Relaxed structures from a DFT study of interstitial Ag at the extrinsic stacking fault on (111) in Si (Fd-3m)

They can include metastable forms, forms that only their symmetry keeps from distorting, and reference structures, such as a clean host or a free molecule. Many lattices were held, and may come from another functional. Learned potentials proposed many of the starting structures, and made any amorphous part.

A periodic cell with the fault and a point defect at one site (1 Ag and 240 Si atoms, charge +1), relaxed in r2SCAN:
241
Lattice="11.54 -6.6626 0 0 13.3252 0 0 0 31.4439" pbc="T T T"
Ag 1.925 1.112 1.545
Si 9.6 -3.321 2.331
Si 7.716 0.003 2.334
Si 11.527 0.019 2.334
Si 5.786 3.341 2.331
Si 9.607 3.311 2.334
Si 3.86 6.681 2.334
Si 7.671 6.665 2.334
Si 1.923 9.975 2.331
Si 5.779 9.974 2.334
Si 3.959 -0.065 2.385
Si 1.923 3.462 2.385
Si 11.429 6.599 2.384
Si 9.626 -1.109 3.136
Si 7.69 2.214 3.135
Si 11.534 2.228 3.136
Si 5.762 5.554 3.136
Si 3.852 8.891 3.136
Si 7.697 8.876 3.136
Si 11.502 -4.419 3.162
Si 5.858 -1.16 3.168
Si 3.884 2.243 3.162
Si 9.531 5.503 3.168
Si 1.924 5.654 3.168
Si 1.924 12.171 3.161
Si 7.692 -4.442 5.491
Si 11.539 -4.441 5.511
Si 5.779 -1.116 5.516
Si 9.617 -1.109 5.491
Si 3.848 2.222 5.511
Si 7.694 2.22 5.491
Si 9.607 5.547 5.516
Si 1.923 5.564 5.516
Si 5.77 5.554 5.491
Si -0.001 8.883 5.491
Si 3.848 8.883 5.491
Si 1.923 12.213 5.511
Si 7.703 -2.226 6.288
Si 11.537 -2.216 6.282
Si 1.923 1.111 6.282
Si 5.776 1.111 6.282
Si 9.617 1.111 6.277
Si 3.85 4.447 6.282
Si 7.684 4.436 6.287
Si 11.537 4.437 6.282
Si 1.924 7.785 6.288
Si 5.77 7.774 6.277
Si 9.611 7.773 6.282
Si 3.849 11.1 6.282
Si 9.615 -5.553 8.636
Si 3.848 -2.221 8.636
Si 7.697 -2.223 8.64
Si 1.923 1.111 8.637
Si 5.771 1.11 8.636
Si 9.617 1.111 8.632
Si 0 4.444 8.636
Si 3.847 4.444 8.636
Si 7.689 4.44 8.639
Si 11.539 4.441 8.636
Si 1.924 7.778 8.64
Si 5.77 7.773 8.632
Si 5.772 -3.332 9.416
Si 9.619 -3.332 9.419
Si -0.001 0 9.416
Si 3.848 0 9.416
Si 7.695 0 9.416
Si 1.924 3.333 9.416
Si 5.768 3.33 9.419
Si 9.615 3.33 9.416
Si 0 6.665 9.416
Si 3.847 6.665 9.416
Si 7.692 6.662 9.416
Si 1.924 9.997 9.419
Si 5.77 -3.331 11.768
Si 9.618 -3.331 11.77
Si 0 0 11.768
Si 3.847 0 11.768
Si 7.694 0 11.768
Si 1.923 3.332 11.768
Si 5.769 3.331 11.77
Si 9.616 3.331 11.768
Si 0 6.664 11.768
Si 3.847 6.664 11.768
Si 7.693 6.663 11.768
Si 1.923 9.996 11.77
Si 7.694 -4.441 12.553
Si 1.924 -1.109 12.553
Si 5.771 -1.11 12.552
Si 9.617 -1.11 12.553
Si 0.001 2.221 12.553
Si 3.846 2.221 12.553
Si 7.693 2.221 12.553
Si 1.924 5.553 12.552
Si 5.77 5.553 12.552
Si 9.617 5.553 12.552
Si 0 8.884 12.553
Si 3.847 8.884 12.553
Si 7.694 -4.441 14.924
Si 1.924 -1.11 14.925
Si 5.77 -1.11 14.924
Si 9.617 -1.11 14.924
Si 0.001 2.221 14.925
Si 3.847 2.221 14.925
Si 7.694 2.222 14.924
Si 1.924 5.553 14.924
Si 5.77 5.553 14.924
Si 9.617 5.553 14.924
Si 0 8.884 14.924
Si 3.847 8.884 14.924
Si 5.77 -3.331 15.708
Si 9.617 -3.331 15.708
Si 0 0.001 15.709
Si 3.847 0 15.709
Si 7.693 0.001 15.708
Si 1.924 3.332 15.709
Si 5.77 3.332 15.708
Si 9.617 3.332 15.708
Si 0 6.663 15.708
Si 3.847 6.663 15.708
Si 7.694 6.663 15.708
Si 1.924 9.994 15.709
Si 5.771 -3.331 18.058
Si 9.617 -3.33 18.058
Si 0.001 0.001 18.058
Si 3.847 0.001 18.058
Si 7.694 0.001 18.058
Si 1.924 3.332 18.058
Si 5.771 3.332 18.058
Si 9.618 3.332 18.058
Si 0 6.664 18.058
Si 3.848 6.663 18.058
Si 7.694 6.664 18.058
Si 1.924 9.994 18.058
Si 9.617 -5.551 18.841
Si 3.847 -2.22 18.842
Si 7.693 -2.219 18.841
Si 1.924 1.111 18.842
Si 5.771 1.111 18.841
Si 9.617 1.111 18.842
Si 0 4.443 18.841
Si 3.847 4.443 18.842
Si 7.695 4.443 18.841
Si 1.924 7.773 18.841
Si 5.77 7.774 18.842
Si 0.001 11.105 18.842
Si 9.617 -5.551 21.213
Si 3.847 -2.221 21.213
Si 7.692 -2.219 21.212
Si 1.924 1.111 21.215
Si 5.771 1.112 21.213
Si 9.617 1.111 21.215
Si 0 4.443 21.213
Si 3.848 4.443 21.213
Si 7.696 4.444 21.212
Si 1.924 7.772 21.213
Si 5.771 7.774 21.215
Si 0.001 11.105 21.213
Si 5.77 -3.33 22
Si 9.615 -3.329 21.995
Si 0 0.001 21.998
Si 3.848 0.001 21.998
Si 7.694 0.001 22
Si 1.924 3.333 21.998
Si 5.773 3.334 21.995
Si 9.618 3.332 22
Si 0.001 6.663 22
Si 3.848 6.663 22
Si 7.694 6.664 22
Si 1.924 9.992 21.995
Si 9.611 -3.327 24.345
Si 3.849 0 24.35
Si 1.924 3.335 24.35
Si 5.776 3.335 24.346
Si 11.538 6.662 24.35
Si 1.924 9.988 24.346
Si 5.77 -3.331 24.352
Si 7.693 0.002 24.352
Si 9.618 3.332 24.352
Si 0 6.663 24.352
Si 3.848 6.663 24.352
Si 7.694 6.664 24.352
Si 7.693 -4.44 25.133
Si 11.535 -4.438 25.12
Si 5.771 -1.11 25.135
Si 9.616 -1.108 25.133
Si 3.853 2.225 25.12
Si 7.695 2.222 25.133
Si 1.924 5.554 25.135
Si 5.772 5.554 25.133
Si 9.616 5.553 25.135
Si 0 8.883 25.133
Si 3.848 8.883 25.133
Si 1.924 12.209 25.12
Si 7.69 -4.439 27.488
Si 11.52 -4.43 27.471
Si 5.772 -1.111 27.489
Si 9.614 -1.108 27.488
Si 3.867 2.233 27.471
Si 7.697 2.223 27.488
Si 1.923 5.556 27.489
Si 5.773 5.555 27.488
Si 9.614 5.551 27.489
Si 0 8.881 27.488
Si 3.847 8.88 27.488
Si 1.924 12.192 27.471
Si 1.924 1.111 28.167
Si 3.851 -2.225 28.271
Si 7.695 -2.221 28.275
Si 11.538 -2.214 28.271
Si 5.776 1.11 28.271
Si 9.617 1.111 28.275
Si 3.849 4.448 28.271
Si 7.692 4.442 28.275
Si 11.536 4.438 28.27
Si 1.924 7.775 28.275
Si 5.77 7.774 28.276
Si 9.611 7.773 28.27
Si 1.923 1.111 30.496
Si 9.597 -5.541 30.625
Si 7.691 -2.219 30.63
Si 11.521 -2.208 30.625
Si 5.79 1.121 30.625
Si 9.617 1.111 30.631
Si 7.695 4.443 30.63
Si 11.539 4.419 30.625
Si 3.866 4.454 30.626
Si 1.923 7.771 30.63
Si 5.77 7.773 30.631
Si 3.848 11.082 30.626
Si 5.776 -3.335 31.422
Si 9.612 -3.328 31.422
Si 3.888 -0.023 31.391
Si 7.7 -0.002 31.422
Si 5.775 3.335 31.422
Si 9.611 3.328 31.422
Si 1.923 3.379 31.392
Si 11.5 6.64 31.391
Si 0 6.67 31.422
Si 3.848 6.67 31.422
Si 7.687 6.66 31.422
Si 1.924 9.989 31.422

A periodic cell with the fault and a point defect at one site (1 Ag and 240 Si atoms, charge +1), relaxed in r2SCAN:
241
Lattice="11.54 -6.6626 0 0 13.3252 0 0 0 31.4439" pbc="T T T"
Ag 3.842 2.222 0.782
Si 9.607 -3.329 2.345
Si 7.695 -0.004 2.345
Si 11.532 0.003 2.345
Si 9.62 3.333 2.345
Si 3.844 6.668 2.345
Si 7.696 6.666 2.346
Si 11.532 6.659 2.345
Si 1.92 9.986 2.345
Si 5.768 9.986 2.345
Si 3.844 -0.047 2.376
Si 1.88 3.354 2.376
Si 5.807 3.353 2.376
Si 11.517 -4.453 3.142
Si 5.787 -1.123 3.141
Si 9.616 -1.112 3.137
Si 7.71 2.21 3.141
Si 11.537 2.22 3.136
Si 1.92 5.574 3.141
Si 5.768 5.574 3.141
Si 9.612 5.55 3.137
Si 3.844 8.885 3.137
Si 7.69 8.883 3.136
Si 1.902 12.202 3.142
Si 3.844 2.219 3.274
Si 11.532 -4.441 5.497
Si 5.769 -1.117 5.496
Si 9.613 -1.111 5.492
Si 7.697 2.221 5.496
Si 11.538 2.22 5.492
Si 1.917 5.555 5.496
Si 5.772 5.556 5.496
Si 9.615 5.552 5.492
Si 3.844 8.881 5.492
Si 7.691 8.883 5.492
Si 1.919 12.208 5.497
Si 3.844 2.22 5.602
Si 7.694 -2.224 6.28
Si 11.535 -2.22 6.278
Si 1.901 1.098 6.297
Si 5.788 1.098 6.296
Si 9.618 1.108 6.28
Si 7.694 4.442 6.278
Si 11.535 4.439 6.28
Si 3.845 4.464 6.297
Si 1.921 7.776 6.28
Si 5.768 7.776 6.28
Si 9.611 7.771 6.28
Si 3.844 11.101 6.278
Si 7.692 -2.223 8.634
Si 11.537 -2.221 8.633
Si 1.915 1.106 8.648
Si 5.774 1.106 8.648
Si 9.616 1.109 8.634
Si 3.844 4.447 8.648
Si 7.692 4.441 8.633
Si 11.537 4.44 8.634
Si 1.921 7.774 8.634
Si 5.768 7.773 8.634
Si 9.613 7.772 8.634
Si 3.844 11.102 8.633
Si 5.768 -3.332 9.416
Si 9.615 -3.333 9.416
Si 3.844 -0.003 9.418
Si 7.697 -0.004 9.422
Si 11.538 -0.001 9.416
Si 1.919 3.332 9.418
Si 5.77 3.332 9.418
Si 9.614 3.33 9.416
Si 3.844 6.668 9.422
Si 7.69 6.662 9.416
Si 11.532 6.658 9.422
Si 1.921 9.994 9.416
Si 9.614 -3.333 11.768
Si 3.844 -0.003 11.769
Si 7.693 -0.003 11.772
Si 11.537 -0.002 11.768
Si 1.92 3.33 11.769
Si 5.768 3.33 11.769
Si 9.613 3.33 11.768
Si 3.844 6.664 11.772
Si 7.69 6.661 11.768
Si 11.535 6.66 11.772
Si 1.92 9.993 11.768
Si 5.767 9.993 11.768
Si 11.537 -4.444 12.554
Si 5.768 -1.112 12.553
Si 9.616 -1.113 12.555
Si 3.844 2.219 12.552
Si 7.691 2.219 12.553
Si 11.537 2.219 12.552
Si 9.612 5.55 12.555
Si 1.92 5.552 12.553
Si 5.767 5.551 12.553
Si 3.844 8.884 12.555
Si 7.69 8.882 12.552
Si 1.92 12.213 12.554
Si 11.536 -4.444 14.926
Si 5.767 -1.112 14.925
Si 9.614 -1.113 14.926
Si 3.843 2.219 14.925
Si 7.69 2.219 14.925
Si 11.536 2.219 14.925
Si 9.612 5.55 14.926
Si 1.92 5.55 14.925
Si 5.767 5.55 14.925
Si 3.843 8.882 14.926
Si 7.69 8.882 14.925
Si 1.92 12.213 14.926
Si 9.613 -3.334 15.71
Si 3.843 -0.002 15.709
Si 7.69 -0.002 15.709
Si 11.537 -0.002 15.71
Si 1.92 3.329 15.709
Si 5.766 3.329 15.709
Si 9.613 3.329 15.71
Si 3.843 6.661 15.709
Si 7.689 6.661 15.71
Si 11.536 6.66 15.71
Si 1.919 9.992 15.71
Si 5.767 9.992 15.71
Si 9.613 -3.334 18.059
Si 3.843 -0.002 18.058
Si 7.689 -0.002 18.059
Si 11.536 -0.002 18.059
Si 1.919 3.329 18.059
Si 5.766 3.329 18.058
Si 9.613 3.329 18.059
Si 3.843 6.66 18.059
Si 7.689 6.66 18.059
Si 11.536 6.66 18.059
Si 1.919 9.991 18.059
Si 5.766 9.992 18.059
Si 7.689 -2.223 18.842
Si 11.536 -2.223 18.843
Si 1.919 1.108 18.842
Si 5.766 1.108 18.842
Si 9.613 1.108 18.843
Si 3.843 4.439 18.842
Si 7.689 4.439 18.843
Si 11.536 4.439 18.843
Si 1.919 7.77 18.843
Si 5.766 7.771 18.843
Si 9.613 7.771 18.843
Si 3.843 11.102 18.843
Si 7.688 -2.224 21.214
Si 11.535 -2.224 21.215
Si 1.919 1.108 21.214
Si 5.765 1.108 21.214
Si 9.612 1.108 21.214
Si 3.842 4.438 21.214
Si 7.689 4.439 21.215
Si 11.536 4.439 21.215
Si 1.919 7.77 21.214
Si 5.766 7.77 21.214
Si 9.612 7.771 21.215
Si 3.842 11.101 21.215
Si 9.612 -3.334 22
Si 3.842 -0.003 22
Si 7.688 -0.002 21.998
Si 11.535 -0.002 22
Si 1.919 3.329 22
Si 5.766 3.329 22
Si 9.613 3.329 22
Si 3.842 6.659 21.998
Si 7.689 6.66 22
Si 11.537 6.661 21.998
Si 1.919 9.991 22
Si 5.766 9.991 22
Si 7.686 -0.001 24.348
Si 3.842 6.657 24.348
Si 11.538 6.661 24.349
Si 9.61 -3.333 24.351
Si 3.842 -0.004 24.352
Si 11.534 -0.002 24.351
Si 1.918 3.329 24.352
Si 5.766 3.329 24.352
Si 9.614 3.329 24.351
Si 7.69 6.661 24.351
Si 1.918 9.989 24.351
Si 5.765 9.99 24.351
Si 11.534 -4.443 25.132
Si 5.765 -1.115 25.132
Si 9.608 -1.111 25.128
Si 3.842 2.218 25.131
Si 7.69 2.219 25.132
Si 11.535 2.218 25.136
Si 1.917 5.55 25.131
Si 5.767 5.551 25.131
Si 9.616 5.552 25.128
Si 3.842 8.876 25.128
Si 7.689 8.881 25.136
Si 1.919 12.21 25.132
Si 11.53 -4.443 27.485
Si 5.768 -1.117 27.485
Si 9.603 -1.107 27.48
Si 3.842 2.219 27.486
Si 7.694 2.219 27.486
Si 11.536 2.219 27.49
Si 1.916 5.555 27.485
Si 5.769 5.555 27.485
Si 9.622 5.556 27.48
Si 3.842 8.871 27.481
Si 7.689 8.882 27.49
Si 1.916 12.208 27.485
Si 7.689 -2.224 28.276
Si 11.526 -2.217 28.252
Si 1.918 1.108 28.256
Si 5.767 1.108 28.257
Si 9.614 1.109 28.276
Si 3.843 4.442 28.256
Si 7.699 4.446 28.252
Si 11.536 4.438 28.276
Si 1.918 7.772 28.276
Si 5.767 7.772 28.276
Si 9.611 7.772 28.276
Si 3.842 11.092 28.253
Si 9.616 -5.546 30.631
Si 7.681 -2.223 30.631
Si 11.449 -2.173 30.6
Si 1.882 1.088 30.604
Si 5.803 1.088 30.606
Si 9.61 1.117 30.631
Si 3.843 4.484 30.605
Si 7.777 4.491 30.6
Si 1.914 7.765 30.631
Si 5.772 7.765 30.631
Si 3.842 11.004 30.601
Si 0.005 11.102 30.631
Si 9.59 -3.335 31.434
Si 3.842 -0.129 31.383
Si 7.706 -0.011 31.436
Si 11.527 0.019 31.434
Si 9.636 3.327 31.434
Si 1.807 3.394 31.381
Si 5.879 3.395 31.381
Si 3.843 6.68 31.436
Si 7.699 6.683 31.434
Si 11.52 6.652 31.436
Si 1.906 9.974 31.434
Si 5.779 9.975 31.433

A periodic cell with the fault and a point defect at one site (1 Ag and 240 Si atoms, charge +1), relaxed in r2SCAN:
241
Lattice="11.54 -6.6626 0 0 13.3252 0 0 0 31.4439" pbc="T T T"
Si 5.773 -3.328 2.343
Si 9.62 -3.328 2.343
Si 0.003 0.003 2.343
Si 3.849 0.004 2.344
Si 7.696 0.003 2.343
Si 1.926 3.334 2.344
Si 5.773 3.334 2.343
Si 9.619 3.334 2.343
Si 0.003 6.666 2.343
Si 3.85 6.666 2.343
Si 7.696 6.666 2.343
Si 1.926 9.997 2.343
Si 7.697 -4.439 3.125
Si 1.926 -1.107 3.125
Si 5.773 -1.107 3.125
Si 9.62 -1.108 3.124
Si 0.003 2.224 3.125
Si 3.85 2.224 3.126
Si 7.696 2.224 3.125
Si 1.927 5.555 3.125
Si 5.773 5.555 3.125
Si 9.62 5.555 3.124
Si 0.003 8.887 3.125
Si 3.85 8.887 3.125
Si 7.697 -4.439 5.478
Si 1.927 -1.108 5.479
Si 5.773 -1.108 5.478
Si 9.62 -1.109 5.478
Si 0.003 2.223 5.478
Si 3.85 2.223 5.479
Si 7.697 2.223 5.478
Si 1.927 5.554 5.478
Si 5.773 5.555 5.479
Si 9.62 5.554 5.478
Si 0.004 8.886 5.478
Si 3.85 8.886 5.478
Si 9.62 -5.55 6.26
Si 3.85 -2.219 6.26
Si 7.697 -2.219 6.26
Si 1.927 1.112 6.261
Si 5.774 1.113 6.26
Si 9.621 1.112 6.259
Si 0.004 4.444 6.26
Si 3.85 4.444 6.261
Si 7.697 4.444 6.26
Si 1.927 7.775 6.26
Si 5.773 7.775 6.26
Si 0.003 11.107 6.26
Si 9.62 -5.551 8.613
Si 3.851 -2.22 8.614
Si 7.697 -2.22 8.613
Si 1.927 1.111 8.615
Si 5.774 1.112 8.614
Si 9.621 1.112 8.613
Si 0.004 4.443 8.614
Si 3.851 4.443 8.614
Si 7.697 4.443 8.614
Si 1.927 7.774 8.613
Si 5.774 7.774 8.613
Si 0.004 11.106 8.613
Si 5.774 -3.33 9.394
Si 9.621 -3.331 9.394
Si 0.004 0.001 9.395
Si 3.851 0.001 9.395
Si 7.698 0.001 9.395
Si 1.927 3.333 9.395
Si 5.774 3.333 9.396
Si 9.621 3.332 9.394
Si 0.004 6.664 9.394
Si 3.851 6.664 9.395
Si 7.697 6.664 9.395
Si 1.927 9.995 9.394
Si 5.776 -3.331 11.746
Si 9.62 -3.332 11.746
Si 0.003 0 11.748
Si 3.851 0 11.748
Si 7.699 0 11.747
Si 1.927 3.333 11.748
Si 5.775 3.333 11.748
Si 9.622 3.331 11.746
Si 0.005 6.665 11.746
Si 3.851 6.665 11.747
Si 7.697 6.665 11.746
Si 1.926 9.995 11.746
Si 7.698 -4.441 12.535
Si 1.927 -1.11 12.531
Si 5.776 -1.11 12.531
Si 9.624 -1.111 12.53
Si 0.003 2.221 12.531
Si 3.851 2.222 12.53
Si 7.699 2.221 12.531
Si 1.928 5.555 12.531
Si 5.774 5.555 12.532
Si 9.619 5.552 12.53
Si 0.005 8.885 12.535
Si 3.851 8.888 12.531
Si 7.698 -4.44 14.908
Si 5.778 -1.113 14.904
Si 9.629 -1.113 14.902
Si -0.001 2.221 14.904
Si 3.852 2.222 14.902
Si 7.704 2.222 14.904
Si 9.614 5.549 14.902
Si 1.927 5.558 14.904
Si 5.777 5.558 14.904
Si 0.005 8.884 14.908
Si 3.851 8.893 14.902
Si 1.924 12.212 14.904
Si 5.775 -3.33 15.696
Si 9.62 -3.331 15.696
Si 3.851 0 15.677
Si 7.704 -0.002 15.68
Si 1.926 3.333 15.677
Si 5.776 3.334 15.678
Si 9.623 3.332 15.697
Si 0.005 6.665 15.696
Si 3.851 6.671 15.68
Si 7.698 6.666 15.696
Si 11.537 6.66 15.68
Si 1.926 9.995 15.696
Si 5.778 -3.322 18.047
Si 9.625 -3.335 18.047
Si 3.852 -0.021 18.026
Si 7.756 -0.031 18.026
Si 1.908 3.345 18.026
Si 5.795 3.346 18.027
Si 9.617 3.327 18.048
Si 11.487 6.631 18.026
Si 0.012 6.664 18.047
Si 3.852 6.732 18.026
Si 7.691 6.665 18.047
Si 1.925 10.002 18.047
Si 7.705 -2.232 18.846
Si 11.538 -2.215 18.846
Si 1.861 1.074 18.803
Si 5.841 1.075 18.803
Si 9.637 1.113 18.846
Si 7.705 4.448 18.846
Si 11.537 4.43 18.846
Si 3.851 4.521 18.803
Si 1.92 7.789 18.846
Si 5.783 7.789 18.846
Si 9.606 7.776 18.846
Si 3.851 11.1 18.846
Ag 3.852 2.222 20.032
Si 3.851 -2.224 21.22
Si 7.705 -2.231 21.219
Si 11.538 -2.214 21.22
Si 9.637 1.114 21.22
Si 7.704 4.449 21.22
Si 11.537 4.43 21.219
Si 1.92 7.789 21.22
Si 5.783 7.79 21.219
Si 9.605 7.776 21.219
Si 1.861 1.076 21.263
Si 5.841 1.076 21.263
Si 3.851 4.522 21.262
Si 5.777 -3.321 22.019
Si 9.625 -3.334 22.019
Si 3.851 -0.019 22.04
Si 7.755 -0.03 22.04
Si 1.907 3.346 22.04
Si 5.794 3.347 22.04
Si 9.617 3.329 22.019
Si 11.486 6.632 22.04
Si 0.012 6.665 22.02
Si 3.851 6.733 22.04
Si 7.69 6.666 22.019
Si 1.925 10.004 22.019
Si 5.775 -3.327 24.373
Si 9.619 -3.328 24.373
Si 3.85 0.002 24.391
Si 7.704 0 24.389
Si 1.925 3.336 24.391
Si 5.775 3.336 24.391
Si 9.622 3.334 24.373
Si 0.004 6.667 24.373
Si 3.851 6.674 24.389
Si 7.697 6.668 24.373
Si 11.537 6.662 24.388
Si 1.926 9.997 24.373
Si 7.697 -4.437 25.158
Si 11.538 -4.439 25.161
Si 1.924 -1.11 25.161
Si 5.777 -1.11 25.161
Si 9.627 -1.11 25.163
Si 3.85 2.225 25.163
Si 7.702 2.225 25.161
Si 1.926 5.56 25.161
Si 5.776 5.561 25.161
Si 9.613 5.552 25.163
Si 0.004 8.887 25.157
Si 3.851 8.896 25.163
Si 7.696 -4.437 27.512
Si 1.925 -1.107 27.516
Si 5.774 -1.107 27.516
Si 9.623 -1.108 27.517
Si 0.002 2.224 27.516
Si 3.85 2.225 27.517
Si 7.698 2.224 27.515
Si 1.927 5.558 27.516
Si 5.773 5.558 27.516
Si 9.618 5.555 27.517
Si 0.003 8.888 27.512
Si 3.85 8.891 27.517
Si 9.618 -5.548 28.297
Si 3.85 -2.215 28.299
Si 7.698 -2.217 28.297
Si 1.926 1.114 28.297
Si 5.775 1.114 28.297
Si 9.622 1.114 28.297
Si 0.005 4.445 28.299
Si 3.85 4.447 28.297
Si 7.695 4.445 28.298
Si 1.926 7.779 28.297
Si 5.773 7.779 28.297
Si 0.002 11.108 28.297
Si 9.619 -5.548 30.651
Si 3.85 -2.216 30.652
Si 7.697 -2.217 30.651
Si 1.926 1.114 30.652
Si 5.773 1.114 30.651
Si 9.62 1.114 30.651
Si 0.004 4.445 30.653
Si 3.85 4.446 30.651
Si 7.695 4.445 30.652
Si 1.926 7.777 30.651
Si 5.773 7.777 30.651
Si 0.003 11.108 30.651
Si 5.773 -3.327 31.433
Si 9.62 -3.328 31.434
Si 0.002 0.003 31.433
Si 3.85 0.004 31.434
Si 7.697 0.004 31.433
Si 1.927 3.335 31.434
Si 5.773 3.335 31.434
Si 9.62 3.335 31.433
Si 0.004 6.666 31.433
Si 3.85 6.667 31.433
Si 7.696 6.667 31.433
Si 1.926 9.998 31.433
